Relaxed structures: P-3m1 MgAl2C2(0001) on P63/mmc MoSe2(0001)

1 cell of MgAl2C2(0001) on 1 of MoSe2(0001), with [1-210] along [11-20]; the film is strained by −1.7% and −1.7% in the plane and +0.8% along its normal. The learned potential PET-MAD placed the film on the substrate, for up to three pairs of terminations. DFT then relaxed up to 6 Å on each side of the interface, with the rest of the substrate held and the rest of the film rigid, and the same atoms of each slab alone.

The interface (8 Al, 8 C, 4 Mg, 4 Mo and 8 Se atoms), relaxed in r2SCAN+rVV10:
32
Lattice="3.31 0 0 -1.655 2.8665 0 0 0 60.48" pbc="T T F"
Se 1.66 0.955 6.705
Mo 0.003 1.91 8.36
Se 1.657 0.954 10.008
Se 0 1.911 13.293
Mo 1.655 0.956 14.953
Se 0 1.911 16.612
Se 1.655 0.956 19.856
Mo 0 1.911 21.516
Se 1.655 0.956 23.175
Se 0.003 1.906 26.329
Mo 1.659 0.951 27.985
Se 0.004 1.906 29.637
Al -0.006 1.907 32.323
C 1.65 2.862 32.82
Mg 1.651 0.95 34.341
C -0.003 1.905 35.924
Al 1.652 2.86 36.382
Al -0.004 1.905 38.138
C 1.651 2.861 38.612
Mg 1.651 0.95 40.169
C -0.004 1.905 41.727
Al 1.651 2.861 42.201
Al -0.004 1.905 43.946
C 1.651 2.861 44.42
Mg 1.651 0.95 45.977
C -0.004 1.905 47.534
Al 1.651 2.861 48.008
Al -0.005 1.905 49.758
C 1.65 2.861 50.227
Mg 1.648 0.952 51.788
C -0.007 1.905 53.365
Al 1.647 2.861 53.817

The strained slab of P-3m1 MgAl2C2(0001) alone (8 Al, 8 C and 4 Mg atoms), relaxed in r2SCAN+rVV10:
20
Lattice="3.31 0 0 -1.655 2.8665 0 0 0 34.56" pbc="T T F"
Al -0.004 1.903 6.541
C 1.65 2.858 6.986
Mg 1.651 0.947 8.558
C -0.003 1.902 10.123
Al 1.651 2.858 10.594
Al -0.005 1.903 12.345
C 1.65 2.858 12.82
Mg 1.65 0.947 14.377
C -0.005 1.903 15.934
Al 1.65 2.858 16.408
Al -0.005 1.903 18.153
C 1.65 2.858 18.627
Mg 1.65 0.947 20.184
C -0.005 1.903 21.742
Al 1.65 2.858 22.216
Al -0.006 1.903 23.965
C 1.649 2.859 24.434
Mg 1.647 0.95 25.995
C -0.007 1.903 27.573
Al 1.647 2.859 28.025
